Relaxed structures from a DFT study of interstitial H near the interface of Al2O3 on GaN(0001)

They can include metastable forms and reference structures, such as a clean host or a free molecule. Learned potentials proposed many of the starting structures, and made any amorphous part.

A periodic cell (Al104Ga150H9N150O158, charge -1), relaxed in HSE06:
571
Lattice="11.037 11.47 0 -11.92 11.47 0 -0.3313 -0.3754 23.6772" pbc="T T T"
N -3.624 5.499 0.04
N 0.787 10.089 0.045
N -6.333 14.71 0.01
N 0.348 21.564 0.032
N 2.525 4.011 0.059
N -0.528 4.784 0.113
N -3.181 13.926 0.14
N 8.289 13.929 0.114
N 2.073 15.481 0.072
N -0.968 16.268 0.149
N -4.063 16.969 0.079
N 0.332 1.692 0.193
N 4.729 6.277 0.214
N -4.52 8.56 0.151
N 6.954 8.556 0.166
N -7.576 9.371 0.183
N 3.894 9.369 0.188
N -5.383 11.645 0.243
N 6.089 11.644 0.24
N -0.112 13.164 0.202
N 4.301 17.741 0.167
N 1.675 7.068 0.263
N -1.442 7.833 0.295
N -2.328 10.894 0.282
N 9.151 10.897 0.279
N 1.238 18.539 0.255
N -1.881 19.307 0.296
Ga -8.938 10.634 0.732
Ga 2.539 10.632 0.744
Ga -6.763 12.956 0.682
Ga 4.709 12.956 0.671
Ga -9.764 13.674 0.691
Ga 1.712 13.671 0.7
Ga -4.57 15.208 0.695
Ga 6.902 15.211 0.669
Ga 3.861 15.943 0.742
Ga -1.009 3.012 0.765
Ga 1.222 5.242 0.791
Ga -1.905 6.002 0.795
Ga -4.927 6.755 0.766
Ga 3.467 7.586 0.838
Ga 0.332 8.359 0.838
Ga -5.814 9.832 0.825
Ga 5.658 9.829 0.83
Ga -0.518 11.341 0.801
Ga -1.449 14.488 0.783
Ga -7.615 15.94 0.761
Ga 0.782 16.721 0.806
Ga -2.35 17.482 0.819
Ga -5.372 18.222 0.788
Ga 3.036 19.051 0.814
Ga -0.105 19.835 0.828
Ga -0.958 22.811 0.793
Ga -2.799 9.089 0.883
Ga 8.679 9.091 0.883
Ga -3.623 12.201 0.862
Ga 7.852 12.202 0.85
N 2.11 2.208 2.667
N -0.981 2.976 2.719
N 4.301 4.493 2.726
N 1.224 5.266 2.739
N -1.869 6.017 2.749
N -4.95 6.791 2.728
N 6.526 6.792 2.748
N -8.941 10.628 2.702
N 2.536 10.627 2.712
N -0.527 11.378 2.744
N 10.95 11.379 2.737
N -6.737 12.913 2.674
N 4.739 12.916 2.665
N 1.668 13.677 2.674
N -1.418 14.447 2.734
N -4.526 15.201 2.695
N 6.949 15.203 2.673
N 3.861 15.965 2.709
N 0.786 16.739 2.749
N 3.428 7.571 2.772
N 0.348 8.334 2.774
N -2.758 9.095 2.807
N 8.719 9.097 2.808
N -5.832 9.858 2.763
N 5.641 9.859 2.768
N -3.633 12.163 2.788
N 7.842 12.166 2.778
N -2.309 17.492 2.768
N 2.994 19.038 2.753
N -0.09 19.806 2.766
Ga -8.492 12.41 3.339
Ga 2.987 12.41 3.344
Ga -6.284 14.688 3.338
Ga 5.194 14.69 3.329
Ga 0.351 1.702 3.353
Ga 2.543 3.98 3.362
Ga -0.539 4.753 3.383
Ga -3.641 5.502 3.356
Ga 4.757 6.278 3.364
Ga 1.666 7.046 3.398
Ga -1.425 7.805 3.39
Ga -4.525 8.571 3.404
Ga 6.953 8.574 3.409
Ga -7.612 9.362 3.367
Ga 3.864 9.364 3.381
Ga 0.793 10.115 3.406
Ga -2.3 10.885 3.404
Ga 9.176 10.889 3.396
Ga -5.414 11.657 3.372
Ga 6.062 11.659 3.368
Ga -0.089 13.171 3.363
Ga -3.194 13.957 3.379
Ga 8.281 13.959 3.367
Ga 2.106 15.45 3.361
Ga -0.978 16.226 3.392
Ga -4.082 16.973 3.37
Ga 4.319 17.747 3.353
Ga 1.23 18.52 3.392
Ga -1.864 19.281 3.391
Ga 0.352 21.587 3.396
N 0.346 1.694 5.312
N 2.537 3.985 5.322
N -0.536 4.75 5.338
N -3.63 5.518 5.31
N 4.757 6.292 5.318
N 1.662 7.042 5.347
N -1.416 7.808 5.342
N -4.511 8.588 5.347
N -7.611 9.358 5.319
N 3.865 9.358 5.331
N 9.183 10.883 5.343
N -5.401 11.652 5.32
N 6.075 11.653 5.319
N -8.498 12.408 5.3
N 2.982 12.406 5.305
N -0.092 13.162 5.321
N -3.179 13.939 5.335
N 8.297 13.941 5.324
N -6.278 14.696 5.299
N 5.201 14.695 5.292
N 2.099 15.453 5.32
N -0.976 16.22 5.345
N -4.072 16.988 5.321
N 4.318 17.761 5.308
N 1.224 18.514 5.339
N -1.858 19.28 5.341
N 0.342 21.578 5.34
N 6.965 8.589 5.351
N 0.784 10.105 5.351
N -2.292 10.88 5.351
Ga 4.314 4.501 5.928
Ga -4.948 6.796 5.95
Ga -8.045 7.568 5.948
Ga -6.734 12.918 5.947
Ga 4.744 12.919 5.949
Ga 6.964 15.209 5.949
Ga 3.874 15.971 5.925
Ga -0.09 -0.084 5.987
Ga 2.102 2.202 5.971
Ga -0.971 2.964 5.974
Ga 1.223 5.261 5.991
Ga -1.869 6.024 5.965
Ga 6.529 6.797 5.955
Ga 3.431 7.568 5.958
Ga 0.344 8.321 5.993
Ga -2.733 9.091 5.978
Ga 8.744 9.093 5.975
Ga -5.844 9.87 5.958
Ga 5.634 9.87 5.964
Ga -8.934 10.629 5.968
Ga 2.544 10.63 5.982
Ga -0.528 11.386 5.998
Ga -3.63 12.15 5.966
Ga 7.847 12.152 5.961
Ga 1.663 13.671 5.978
Ga -1.408 14.433 5.981
Ga -4.514 15.208 5.956
Ga 0.785 16.731 5.987
Ga -2.308 17.496 5.968
Ga -0.097 19.792 5.983
N 2.096 2.2 7.931
N -0.96 2.954 7.934
N -4.063 3.742 7.899
N 4.314 4.513 7.872
N -1.87 6.021 7.915
N -4.935 6.815 7.894
N 6.54 6.813 7.898
N -8.048 7.573 7.896
N 3.428 7.574 7.907
N 0.35 8.312 7.947
N -2.711 9.091 7.927
N -5.844 9.882 7.904
N 5.633 9.88 7.91
N -8.944 10.627 7.914
N 2.535 10.628 7.93
N -11.997 11.373 7.942
N -3.624 12.137 7.918
N 7.853 12.14 7.914
N -6.743 12.921 7.892
N 4.734 12.921 7.896
N 1.657 13.67 7.938
N -1.396 14.42 7.94
N -4.504 15.209 7.904
N 3.874 15.983 7.868
N -2.309 17.491 7.916
N -0.091 19.782 7.934
N -3.157 20.56 7.922
N 1.218 5.262 7.962
N -0.512 11.374 7.954
N 0.78 16.73 7.955
Ga -2.74 2.453 8.537
Ga 2.573 3.979 8.539
Ga -6.707 6.301 8.489
Ga 4.77 6.3 8.497
Ga -4.499 8.618 8.518
Ga 6.979 8.614 8.522
Ga -7.612 9.364 8.534
Ga -3.177 13.922 8.538
Ga -6.285 14.705 8.504
Ga 5.194 14.706 8.501
Ga 2.133 15.448 8.543
Ga 0.345 1.668 8.618
Ga -0.573 4.748 8.578
Ga -3.633 5.53 8.559
Ga 1.682 7.057 8.585
Ga -1.411 7.787 8.588
Ga 3.866 9.363 8.55
Ga -10.687 10.083 8.604
Ga 0.793 10.083 8.622
Ga -2.28 10.879 8.584
Ga 9.193 10.874 8.58
Ga -5.407 11.673 8.555
Ga 6.072 11.671 8.555
Ga -8.495 12.399 8.571
Ga 2.982 12.401 8.589
Ga -0.089 13.138 8.636
Ga -1.01 16.217 8.576
Ga -4.074 17 8.557
Ga 1.239 18.526 8.569
Ga -1.852 19.261 8.582
N -6.689 6.321 10.412
N 4.785 6.318 10.42
N -4.486 8.673 10.45
N -6.286 14.725 10.429
N 5.194 14.729 10.424
N -2.734 2.457 10.473
N 2.606 3.977 10.497
N -3.659 5.537 10.521
N -1.404 7.753 10.54
N 6.989 8.662 10.451
N -7.621 9.376 10.471
N 3.858 9.376 10.49
N -2.252 10.886 10.531
N 9.216 10.875 10.525
N -5.432 11.723 10.501
N 6.05 11.717 10.499
N -8.518 12.393 10.521
N 2.96 12.396 10.543
N -3.169 13.924 10.47
N 2.165 15.447 10.502
N -1.032 16.212 10.544
N -4.097 17.005 10.514
N 1.265 18.5 10.548
N -1.843 19.229 10.529
N 0.34 1.633 10.609
N -0.599 4.746 10.551
N 1.711 7.029 10.57
N -10.672 10.02 10.563
N 0.808 10.017 10.586
N -0.09 13.104 10.632
Ga -4.084 3.721 11.046
Ga 1.229 5.215 11.003
Ga -4.518 15.19 11.037
Ga 0.789 16.689 11.001
Ga -1 2.93 11.14
Ga 4.382 4.556 11.078
Ga -4.96 6.876 11.074
Ga 6.518 6.867 11.08
Ga -7.983 7.589 11.079
Ga 3.506 7.59 11.111
Ga -2.699 9.11 11.098
Ga -5.848 9.929 11.066
Ga 5.639 9.92 11.072
Ga -1.438 14.401 11.148
Ga 3.94 16.028 11.071
Ga -3.15 20.567 11.113
Ga 2.121 2.208 11.168
Ga -8.938 10.611 11.196
Ga 2.543 10.613 11.221
Ga -3.635 12.146 11.169
Ga 7.844 12.14 11.166
Ga -6.777 12.993 11.16
Ga 4.713 12.992 11.158
Ga 1.687 13.687 11.212
Ga -0.095 19.708 11.243
Ga -1.939 6.023 11.279
Ga 0.345 8.233 11.259
Ga -11.989 11.264 11.285
Ga -0.501 11.268 11.312
Ga -2.368 17.495 11.261
H -3.605 12.096 12.707
H 7.883 12.104 12.705
O 1.097 5.018 12.83
O -4.879 7.403 12.836
O 6.582 7.358 12.845
O -4.596 14.824 12.849
O 0.669 16.513 12.831
O -7.582 7.517 12.879
O 3.929 7.524 12.909
O -2.388 8.963 12.924
O -6.162 10.013 12.877
O 5.361 10.004 12.886
O -7.157 13.416 12.935
O 4.368 13.41 12.925
O 6.875 14.851 12.867
O -7.13 16.247 12.925
O 4.322 16.253 12.92
O -2.874 20.391 12.933
O 1.841 2.431 12.999
O 1.4 13.944 13.046
O -1.072 3.012 13.079
O -2.43 6.142 13.141
O -0.228 10.7 13.11
O -8.928 10.834 13.073
O 2.567 10.827 13.106
O -1.519 14.482 13.076
O -2.818 17.599 13.102
O -0.187 19.333 13.139
O -0.693 22.171 13.077
O 0.235 7.836 13.158
Al -3.323 7.681 13.675
Al -6.3 14.768 13.735
Al 5.152 14.78 13.74
Al -3.796 19.073 13.71
Al 0.543 3.568 13.775
Al -6.176 8.403 13.803
Al 0.068 15.081 13.799
Al -2.75 2.932 13.877
Al 4.107 6.092 13.931
Al 0.871 6.372 13.933
Al 5.349 8.394 13.859
Al 4.184 10.9 13.935
Al -3.2 14.377 13.894
Al 3.596 17.558 13.913
Al 0.412 17.864 13.932
Al -7.335 10.915 13.955
Al -0.897 9.199 14.084
Al -1.368 20.66 14.059
Al -10.357 11.125 14.289
Al 1.14 11.101 14.35
Al -9.027 13.824 14.444
Al 2.381 13.862 14.542
O 2.475 6.179 14.722
O -3.246 12.795 14.742
O 8.21 12.833 14.735
O -0.252 5.254 14.849
O -0.687 16.704 14.831
O 2 17.687 14.76
Al -2.108 5.753 14.925
O -4.511 8.641 14.852
O 6.974 8.619 14.86
Al -2.521 17.212 14.88
O -7.225 9.432 14.975
O 4.285 9.448 14.978
O -6.36 11.951 15.002
O 5.085 11.972 15.004
O -7.772 14.998 14.982
O 3.67 15.049 14.998
O -6.381 6.875 15.05
O -1.856 7.635 15.111
O -2.19 19.133 15.065
O 0.445 0.793 15.175
O -2.518 4.053 15.167
O 5.097 6.857 15.152
O 0.702 9.559 15.24
O -2.034 10.25 15.22
O 9.455 10.309 15.173
O -8.829 12.182 15.178
O -0.015 12.216 15.223
O 2.599 12.208 15.226
O -5.205 14.455 15.179
O 6.206 14.475 15.22
O -2.9 15.498 15.171
O 0.288 21.1 15.223
O 1.422 3.123 15.303
Al 9.726 12.031 15.344
Al -1.772 11.974 15.395
O 0.903 14.594 15.36
O -4.333 17.475 15.391
Al -4.877 12.661 15.585
Al 6.578 12.674 15.577
O -3.935 5.973 15.701
Al -3.518 9.66 15.938
Al 7.966 9.701 15.863
Al -4.981 7.345 16.126
Al -4.449 15.769 16.221
Al -4.021 4.248 16.281
Al 6.632 7.281 16.274
Al 2.523 6.537 16.448
O 7.246 11.133 16.513
Al -7.405 12.317 16.494
Al 4.057 12.324 16.497
Al 1.976 17.968 16.512
Al 0.665 2.042 16.621
Al -0.074 5.194 16.644
O -4.204 11.118 16.563
Al -7.408 9.165 16.662
Al 4.137 9.195 16.666
Al 0.174 13.447 16.651
Al -7.634 15.4 16.697
Al 3.9 15.431 16.726
Al -0.624 16.561 16.658
O -1.136 1.593 16.768
O 0.793 6.722 16.759
O -8.889 8.226 16.846
O 2.688 8.23 16.844
Al 0.959 8.887 16.865
O -1.606 12.944 16.852
O -2.194 17.355 16.892
O 0.31 17.973 16.909
Al 0.558 20.606 16.886
O -1.694 5.847 16.966
Al -1.91 7.62 17.044
O 8.069 8.408 17.032
Al -2.255 19.139 16.96
O -3.539 8.305 17.093
O -5.771 12.92 17.19
O 5.708 12.929 17.198
O -8.127 13.816 17.309
O 3.367 13.842 17.282
O -6.047 15.933 17.269
O 3.176 5.199 17.387
O -6.161 8.057 17.353
O 5.401 8.152 17.38
O -0.751 8.893 17.448
O 5.475 15.99 17.372
O 2.79 16.689 17.411
O -1.112 20.41 17.428
O 0.176 3.686 17.489
O -7.493 10.76 17.456
O 3.992 10.78 17.475
O -0.458 15.039 17.505
O -3.461 15.338 17.723
O -2.967 3.845 17.759
H -4.565 17.766 17.794
Al -1.979 2.446 18.017
Al 6.684 11.82 18.048
Al -2.381 14 18.02
Al -4.771 11.862 18.076
O -10.467 12.881 18.127
O 1.092 12.863 18.117
O 1.521 9.792 18.455
O -9.905 9.878 18.48
Al -3.097 16.987 18.591
Al -2.412 5.356 18.709
O 8.048 12.628 18.723
O -3.433 12.697 18.759
Al 2.78 13.78 18.945
O -1.819 7.183 19.014
Al -8.537 13.82 19.032
O -2.239 18.791 18.983
Al -6.416 7.688 19.069
Al 5.098 7.683 19.053
Al -1.191 9.363 19.11
Al -5.999 16.12 19.08
Al -1.677 20.755 19.106
O -5.572 10.812 19.245
Al 1.102 11.417 19.174
Al -10.405 11.467 19.198
Al 5.43 16.108 19.198
Al 0.338 3.464 19.343
O 5.904 10.806 19.258
O -0.632 11.066 19.297
O -1.085 22.488 19.311
O -0.934 2.221 19.448
O 2.181 3.675 19.407
Al 2.932 5.34 19.369
O -6.84 6.022 19.424
O 4.657 6.008 19.361
O 1.638 6.641 19.424
O -7.738 8.82 19.431
O 3.748 8.806 19.45
O -2.79 10.144 19.377
O 8.673 10.141 19.404
Al 4.088 10.649 19.368
Al -7.396 10.658 19.352
Al -0.195 15.031 19.387
O 1.652 15.165 19.352
O -1.297 16.496 19.375
Al 2.472 16.797 19.373
O -0.77 4.951 19.465
O -1.375 13.718 19.499
O 1.218 18.122 19.462
O -8.522 12.089 19.601
O 2.933 12.06 19.602
O -3.955 5.189 19.709
Al 1.932 8.441 19.651
Al -2.058 12.026 19.676
Al 9.414 11.972 19.676
O -7.053 14.767 19.672
O 4.326 14.755 19.672
Al 1.486 19.923 19.651
Al -0.231 6.67 19.834
O -4.424 16.549 19.825
Al -0.688 18.148 19.789
O -4.991 8.117 19.941
Al -4.366 9.706 19.866
Al 7.102 9.703 19.893
O 6.485 8.114 19.981
O 0.082 8.502 20.089
O -0.333 19.99 20.084
O -10.342 11.204 21.134
O 1.131 11.163 21.131
O 0.532 3.61 21.299
O 3.033 5.18 21.303
O -7.505 10.629 21.321
O 3.963 10.622 21.331
O 6.275 13.579 21.344
O 0.068 15.158 21.305
O 2.598 16.611 21.302
O -2.593 12.116 21.418
O 8.871 12.118 21.408
O -5.19 13.557 21.396
O 2.021 8.63 21.473
O -9.446 8.661 21.471
O -8.492 13.773 21.535
O 2.931 13.754 21.55
Al 4.771 14.419 21.538
O 5.351 16.247 21.534
O -1.163 17.798 21.549
O -2.526 3.856 21.585
Al -3.888 5.128 21.646
O -0.713 6.316 21.568
O -4.239 9.767 21.637
Al -6.661 14.445 21.575
O -3.472 6.921 21.728
O -6.654 7.649 21.746
O 7.227 9.767 21.663
Al -8.753 11.937 21.666
Al 2.702 11.923 21.669
O -2.957 15.317 21.651
O -6.156 16.245 21.657
Al -4.35 16.572 21.682
O -3.919 18.378 21.748
Al 0.024 21.068 21.749
Al 2.239 3.658 21.828
O 4.816 7.636 21.768
O -1.458 9.265 21.761
Al 0.467 9.583 21.773
O -1.903 20.732 21.754
Al -0.874 4.509 21.897
Al -4.854 8.078 21.886
Al 6.62 8.066 21.902
Al -3.572 13.61 21.93
Al 7.887 13.611 21.906
Al 1.772 15.126 21.851
Al -1.339 16.015 21.945
Al 4.458 5.902 22.036
Al -7.822 9.012 22.001
Al 3.649 8.997 22.003
Al 4.029 17.372 21.979
Al -1.865 7.528 22.147
Al -2.716 10.488 22.136
Al 8.76 10.485 22.133
Al -2.313 18.997 22.145
H -0.02 1.298 22.851
H 1.348 6.726 22.922
H -5.676 11.247 22.901
H 5.795 11.231 22.899
H -0.473 12.768 22.86
H 0.902 18.188 22.914
N -8.829 11.991 23.646
N 2.64 11.985 23.653
N 4.806 14.337 23.651
